Relaxed structures from a DFT study of the etch step (*Si)2(*SiF)Si• + NF3(g) → (*Si)2(*SiF)SiF + NF2(g) (the dangling bond taking F from NF3) on Si(100)-(2×1), with one F on each dimer atom

They can include metastable forms, forms that only their symmetry keeps from distorting, and reference structures, such as a clean host or a free molecule. Many lattices were held, and may come from another functional. Learned potentials proposed many of the starting structures, and made any amorphous part.

A slab (10 F, 16 H, 1 N and 56 Si atoms, net moment 1 μB), relaxed in r2SCAN+rVV10 with the first 32 atoms held:
83
Lattice="10.8715 0 0 0 10.8715 0 0 0 27.5" pbc="T T F"
H 0.806 0.806 6.004
H 6.24 0.804 6
H 1.912 1.912 6.004
H 7.35 1.914 6
H 3.523 3.523 6.004
H 8.957 3.522 6
H 4.63 4.63 6.004
H 10.068 4.632 6
H 0.804 6.24 6
H 6.241 6.241 6.004
H 1.914 7.35 6
H 7.348 7.348 6.004
H 3.522 8.957 6
H 8.959 8.959 6.004
H 4.632 10.068 6
H 10.066 10.066 6.004
Si 0 0 6.927
Si 5.436 0 6.927
Si 2.718 2.718 6.927
Si 8.154 2.718 6.927
Si 0 5.436 6.927
Si 5.436 5.436 6.927
Si 2.718 8.154 6.927
Si 8.154 8.154 6.927
Si 4.077 1.359 8.286
Si 9.513 1.359 8.286
Si 1.359 4.077 8.286
Si 6.795 4.077 8.286
Si 4.077 6.795 8.286
Si 9.513 6.795 8.286
Si 1.359 9.513 8.286
Si 6.795 9.513 8.286
Si 8.132 0.021 9.641
Si 5.451 2.702 9.644
Si 10.852 2.739 9.64
Si 8.178 5.415 9.64
Si 2.697 5.455 9.643
Si 0.019 8.133 9.642
Si 5.419 8.172 9.64
Si 2.74 10.848 9.638
Si 1.359 1.356 10.918
Si 4.072 4.079 10.936
Si 6.803 6.796 10.922
Si 9.509 9.511 10.925
Si 6.793 1.363 11.065
Si 9.517 4.079 11.07
Si 1.355 6.791 11.068
Si 4.079 9.51 11.065
Si 10.868 0.003 12.241
Si 5.438 5.444 12.249
Si 2.707 2.716 12.254
Si 8.155 8.153 12.256
Si 5.433 0.003 12.454
Si 8.152 2.724 12.455
Si -0.001 5.438 12.473
Si 2.716 8.15 12.453
Si 9.566 1.306 13.712
Si 4.017 1.416 13.718
Si 1.412 4.016 13.736
Si 6.738 4.143 13.719
Si 4.13 6.739 13.721
Si 9.454 6.855 13.738
Si 6.847 9.46 13.718
Si 1.301 9.571 13.706
Si 2.216 0.495 14.913
Si 0.502 2.198 14.925
Si 4.93 3.226 14.913
Si 3.237 4.917 14.884
Si 7.639 5.947 14.93
Si 5.93 7.66 14.923
Si 10.368 8.676 14.916
Si 8.652 10.377 14.915
F 10.847 5.438 16.342
F 2.601 0.1 16.421
F 0.117 2.523 16.448
F 5.337 2.822 16.411
F 7.99 5.56 16.45
F 5.543 8.045 16.433
F 10.771 8.334 16.435
F 8.267 10.763 16.424
N 10.68 5.814 17.7
F 1.117 6.051 18.062
F 10.436 4.605 18.286

A slab (10 F, 16 H, 1 N and 56 Si atoms, net moment 1 μB), relaxed in r2SCAN+rVV10 with the first 32 atoms held:
83
Lattice="10.8715 0 0 0 10.8715 0 0 0 27.5" pbc="T T F"
H 0.806 0.806 6.004
H 6.24 0.804 6
H 1.912 1.912 6.004
H 7.35 1.914 6
H 3.523 3.523 6.004
H 8.957 3.522 6
H 4.63 4.63 6.004
H 10.068 4.632 6
H 0.804 6.24 6
H 6.241 6.241 6.004
H 1.914 7.35 6
H 7.348 7.348 6.004
H 3.522 8.957 6
H 8.959 8.959 6.004
H 4.632 10.068 6
H 10.066 10.066 6.004
Si 0 0 6.927
Si 5.436 0 6.927
Si 2.718 2.718 6.927
Si 8.154 2.718 6.927
Si 0 5.436 6.927
Si 5.436 5.436 6.927
Si 2.718 8.154 6.927
Si 8.154 8.154 6.927
Si 4.077 1.359 8.286
Si 9.513 1.359 8.286
Si 1.359 4.077 8.286
Si 6.795 4.077 8.286
Si 4.077 6.795 8.286
Si 9.513 6.795 8.286
Si 1.359 9.513 8.286
Si 6.795 9.513 8.286
Si 8.134 0.019 9.641
Si 5.455 2.698 9.641
Si 10.852 2.739 9.641
Si 8.174 5.417 9.641
Si 2.698 5.455 9.642
Si 0.02 8.133 9.641
Si 5.416 8.173 9.641
Si 2.738 10.853 9.641
Si 1.361 1.362 10.926
Si 4.076 4.076 10.928
Si 6.797 6.796 10.927
Si 9.512 9.51 10.926
Si 6.794 1.359 11.065
Si 9.514 4.079 11.067
Si 1.358 6.793 11.067
Si 4.076 9.512 11.065
Si 0.001 0 12.245
Si 5.437 5.436 12.25
Si 2.717 2.72 12.257
Si 8.155 8.152 12.256
Si 5.434 0 12.455
Si 8.153 2.72 12.454
Si 10.87 5.437 12.463
Si 2.717 8.153 12.456
Si 9.569 1.303 13.712
Si 4.021 1.414 13.722
Si 1.414 4.023 13.729
Si 6.74 4.134 13.721
Si 4.134 6.739 13.719
Si 9.456 6.851 13.732
Si 6.848 9.457 13.721
Si 1.303 9.571 13.717
Si 2.215 0.502 14.923
Si 0.5 2.21 14.919
Si 4.936 3.219 14.922
Si 3.229 4.931 14.921
Si 7.647 5.938 14.93
Si 5.937 7.652 14.924
Si 10.365 8.668 14.92
Si 8.654 10.375 14.917
F 2.603 0.11 16.428
F 0.096 2.588 16.423
F 5.322 2.835 16.43
F 2.859 5.319 16.434
F 8.025 5.544 16.437
F 5.544 8.043 16.429
F 10.751 8.305 16.433
F 8.268 10.764 16.424
N 0.253 5.661 17.754
F 0.991 6.605 18.384
F 0.517 4.537 18.464

A slab (10 F, 16 H, 1 N and 56 Si atoms, net moment 1 μB), relaxed in r2SCAN+rVV10 with the first 32 atoms held:
83
Lattice="10.8715 0 0 0 10.8715 0 0 0 27.5" pbc="T T F"
H 0.806 0.806 6.004
H 6.24 0.804 6
H 1.912 1.912 6.004
H 7.35 1.914 6
H 3.523 3.523 6.004
H 8.957 3.522 6
H 4.63 4.63 6.004
H 10.068 4.632 6
H 0.804 6.24 6
H 6.241 6.241 6.004
H 1.914 7.35 6
H 7.348 7.348 6.004
H 3.522 8.957 6
H 8.959 8.959 6.004
H 4.632 10.068 6
H 10.066 10.066 6.004
Si 0 0 6.927
Si 5.436 0 6.927
Si 2.718 2.718 6.927
Si 8.154 2.718 6.927
Si 0 5.436 6.927
Si 5.436 5.436 6.927
Si 2.718 8.154 6.927
Si 8.154 8.154 6.927
Si 4.077 1.359 8.286
Si 9.513 1.359 8.286
Si 1.359 4.077 8.286
Si 6.795 4.077 8.286
Si 4.077 6.795 8.286
Si 9.513 6.795 8.286
Si 1.359 9.513 8.286
Si 6.795 9.513 8.286
Si 8.132 0.021 9.642
Si 5.451 2.702 9.643
Si 10.852 2.739 9.64
Si 8.179 5.415 9.639
Si 2.697 5.455 9.643
Si 0.019 8.133 9.642
Si 5.419 8.172 9.64
Si 2.74 10.848 9.638
Si 1.359 1.354 10.917
Si 4.072 4.078 10.935
Si 6.803 6.796 10.922
Si 9.51 9.51 10.926
Si 6.793 1.363 11.065
Si 9.518 4.081 11.069
Si 1.356 6.792 11.068
Si 4.077 9.51 11.065
Si 10.869 0.002 12.243
Si 5.439 5.443 12.247
Si 2.707 2.714 12.252
Si 8.155 8.152 12.256
Si 5.432 0.003 12.453
Si 8.152 2.726 12.452
Si 0.001 5.439 12.472
Si 2.715 8.151 12.456
Si 9.567 1.31 13.71
Si 4.015 1.415 13.718
Si 1.415 4.016 13.731
Si 6.741 4.143 13.718
Si 4.134 6.741 13.719
Si 9.457 6.856 13.739
Si 6.846 9.461 13.716
Si 1.3 9.572 13.713
Si 2.213 0.5 14.919
Si 0.499 2.206 14.926
Si 4.934 3.224 14.911
Si 3.244 4.915 14.875
Si 7.643 5.946 14.931
Si 5.934 7.659 14.923
Si 10.361 8.681 14.918
Si 8.648 10.383 14.91
F 0.148 5.524 16.349
F 2.599 0.106 16.426
F 0.101 2.549 16.442
F 5.337 2.818 16.409
F 8.003 5.557 16.446
F 5.544 8.045 16.432
F 10.742 8.352 16.446
F 8.263 10.77 16.419
N 0.619 5.908 17.631
F 1.071 4.703 18.119
F 10.317 6.069 18.309

A slab (10 F, 16 H, 1 N and 56 Si atoms, net moment 1 μB), relaxed in r2SCAN+rVV10 with the first 32 atoms held:
83
Lattice="10.8715 0 0 0 10.8715 0 0 0 27.5" pbc="T T F"
H 0.806 0.806 6.004
H 6.24 0.804 6
H 1.912 1.912 6.004
H 7.35 1.914 6
H 3.523 3.523 6.004
H 8.957 3.522 6
H 4.63 4.63 6.004
H 10.068 4.632 6
H 0.804 6.24 6
H 6.241 6.241 6.004
H 1.914 7.35 6
H 7.348 7.348 6.004
H 3.522 8.957 6
H 8.959 8.959 6.004
H 4.632 10.068 6
H 10.066 10.066 6.004
Si 0 0 6.927
Si 5.436 0 6.927
Si 2.718 2.718 6.927
Si 8.154 2.718 6.927
Si 0 5.436 6.927
Si 5.436 5.436 6.927
Si 2.718 8.154 6.927
Si 8.154 8.154 6.927
Si 4.077 1.359 8.286
Si 9.513 1.359 8.286
Si 1.359 4.077 8.286
Si 6.795 4.077 8.286
Si 4.077 6.795 8.286
Si 9.513 6.795 8.286
Si 1.359 9.513 8.286
Si 6.795 9.513 8.286
Si 8.132 0.02 9.641
Si 5.451 2.702 9.643
Si 10.852 2.739 9.64
Si 8.178 5.415 9.64
Si 2.697 5.455 9.642
Si 0.019 8.133 9.642
Si 5.419 8.173 9.64
Si 2.74 10.848 9.639
Si 1.357 1.355 10.918
Si 4.071 4.078 10.934
Si 6.803 6.797 10.923
Si 9.509 9.51 10.926
Si 6.793 1.362 11.064
Si 9.517 4.079 11.07
Si 1.355 6.791 11.068
Si 4.079 9.51 11.066
Si 10.868 0.002 12.242
Si 5.438 5.442 12.247
Si 2.707 2.714 12.253
Si 8.157 8.151 12.258
Si 5.434 0.003 12.454
Si 8.152 2.722 12.454
Si 0 5.438 12.472
Si 2.715 8.15 12.453
Si 9.567 1.306 13.713
Si 4.016 1.414 13.718
Si 1.411 4.015 13.734
Si 6.739 4.142 13.716
Si 4.132 6.74 13.72
Si 9.457 6.854 13.741
Si 6.848 9.46 13.719
Si 1.301 9.571 13.708
Si 2.215 0.495 14.916
Si 0.501 2.2 14.926
Si 4.934 3.222 14.913
Si 3.241 4.914 14.878
Si 7.639 5.944 14.927
Si 5.932 7.658 14.922
Si 10.368 8.676 14.919
Si 8.652 10.377 14.916
F 2.601 0.101 16.423
F 0.117 2.533 16.448
F 5.341 2.817 16.41
F 0.02 5.457 16.391
F 7.989 5.548 16.445
F 5.544 8.042 16.432
F 10.771 8.341 16.439
F 8.268 10.765 16.425
N 10.581 5.837 17.723
F 0.968 6.094 18.218
F 10.294 4.627 18.289

A slab (10 F, 16 H, 1 N and 56 Si atoms, net moment 1 μB), relaxed in r2SCAN+rVV10 with the first 32 atoms held:
83
Lattice="10.8715 0 0 0 10.8715 0 0 0 27.5" pbc="T T F"
H 0.806 0.806 6.004
H 6.24 0.804 6
H 1.912 1.912 6.004
H 7.35 1.914 6
H 3.523 3.523 6.004
H 8.957 3.522 6
H 4.63 4.63 6.004
H 10.068 4.632 6
H 0.804 6.24 6
H 6.241 6.241 6.004
H 1.914 7.35 6
H 7.348 7.348 6.004
H 3.522 8.957 6
H 8.959 8.959 6.004
H 4.632 10.068 6
H 10.066 10.066 6.004
Si 0 0 6.927
Si 5.436 0 6.927
Si 2.718 2.718 6.927
Si 8.154 2.718 6.927
Si 0 5.436 6.927
Si 5.436 5.436 6.927
Si 2.718 8.154 6.927
Si 8.154 8.154 6.927
Si 4.077 1.359 8.286
Si 9.513 1.359 8.286
Si 1.359 4.077 8.286
Si 6.795 4.077 8.286
Si 4.077 6.795 8.286
Si 9.513 6.795 8.286
Si 1.359 9.513 8.286
Si 6.795 9.513 8.286
Si 8.133 0.021 9.641
Si 5.451 2.703 9.644
Si 10.853 2.736 9.64
Si 8.177 5.415 9.638
Si 2.698 5.457 9.642
Si 0.02 8.135 9.642
Si 5.415 8.174 9.64
Si 2.739 10.848 9.64
Si 1.357 1.353 10.922
Si 4.073 4.082 10.934
Si 6.798 6.796 10.918
Si 9.513 9.515 10.925
Si 6.791 1.361 11.064
Si 9.515 4.076 11.065
Si 1.363 6.799 11.068
Si 4.074 9.509 11.07
Si 2.71 2.716 12.25
Si 8.15 8.157 12.243
Si 5.437 5.447 12.251
Si 0.001 10.87 12.254
Si 5.429 0.002 12.455
Si 8.15 2.72 12.453
Si 0.003 5.44 12.453
Si 2.715 8.155 12.473
Si 9.565 1.307 13.717
Si 4.012 1.416 13.719
Si 1.412 4.024 13.721
Si 6.737 4.139 13.715
Si 4.138 6.743 13.734
Si 9.454 6.853 13.708
Si 6.847 9.459 13.714
Si 1.298 9.572 13.738
Si 2.206 0.516 14.928
Si 0.493 2.222 14.922
Si 4.932 3.222 14.914
Si 3.239 4.914 14.879
Si 7.658 5.937 14.913
Si 5.955 7.651 14.927
Si 10.348 8.659 14.916
Si 8.647 10.375 14.916
F 2.71 8.165 16.349
F 2.599 0.168 16.447
F 0.108 2.611 16.431
F 5.339 2.817 16.412
F 8.051 5.549 16.42
F 10.687 8.257 16.435
F 8.259 10.762 16.424
F 5.625 8.033 16.45
N 2.323 8.43 17.69
F 2.087 7.153 18.145
F 3.529 8.719 18.265

A slab (10 F, 16 H, 1 N and 56 Si atoms, net moment 1 μB), relaxed in r2SCAN+rVV10 with the first 32 atoms held:
83
Lattice="10.8715 0 0 0 10.8715 0 0 0 27.5" pbc="T T F"
H 0.806 0.806 6.004
H 6.24 0.804 6
H 1.912 1.912 6.004
H 7.35 1.914 6
H 3.523 3.523 6.004
H 8.957 3.522 6
H 4.63 4.63 6.004
H 10.068 4.632 6
H 0.804 6.24 6
H 6.241 6.241 6.004
H 1.914 7.35 6
H 7.348 7.348 6.004
H 3.522 8.957 6
H 8.959 8.959 6.004
H 4.632 10.068 6
H 10.066 10.066 6.004
Si 0 0 6.927
Si 5.436 0 6.927
Si 2.718 2.718 6.927
Si 8.154 2.718 6.927
Si 0 5.436 6.927
Si 5.436 5.436 6.927
Si 2.718 8.154 6.927
Si 8.154 8.154 6.927
Si 4.077 1.359 8.286
Si 9.513 1.359 8.286
Si 1.359 4.077 8.286
Si 6.795 4.077 8.286
Si 4.077 6.795 8.286
Si 9.513 6.795 8.286
Si 1.359 9.513 8.286
Si 6.795 9.513 8.286
Si 8.132 0.021 9.641
Si 5.449 2.703 9.644
Si 10.852 2.739 9.64
Si 8.179 5.415 9.639
Si 2.696 5.456 9.643
Si 0.019 8.133 9.642
Si 5.419 8.173 9.64
Si 2.74 10.848 9.638
Si 1.36 1.357 10.918
Si 4.069 4.08 10.936
Si 6.802 6.796 10.922
Si 9.509 9.511 10.926
Si 6.792 1.363 11.065
Si 9.518 4.081 11.07
Si 1.355 6.792 11.07
Si 4.078 9.509 11.066
Si 10.869 0.004 12.241
Si 5.435 5.446 12.247
Si 2.704 2.718 12.256
Si 8.155 8.151 12.257
Si 5.432 0.003 12.454
Si 8.151 2.726 12.453
Si 0 5.439 12.475
Si 2.715 8.151 12.456
Si 9.567 1.308 13.71
Si 4.015 1.418 13.717
Si 1.414 4.02 13.739
Si 6.736 4.144 13.714
Si 4.128 6.738 13.723
Si 9.454 6.855 13.742
Si 6.846 9.46 13.718
Si 1.3 9.573 13.709
Si 2.213 0.501 14.916
Si 0.499 2.205 14.927
Si 4.931 3.228 14.912
Si 3.237 4.919 14.896
Si 7.636 5.945 14.928
Si 5.929 7.659 14.923
Si 10.366 8.679 14.918
Si 8.65 10.381 14.913
F 2.6 0.109 16.424
F 0.107 2.535 16.448
F 5.349 2.816 16.405
F 0.021 5.47 16.401
F 7.985 5.543 16.445
F 5.54 8.048 16.432
F 10.765 8.342 16.438
F 8.265 10.771 16.421
N 10.564 5.847 17.73
F 0.933 6.187 18.218
F 10.355 4.626 18.31
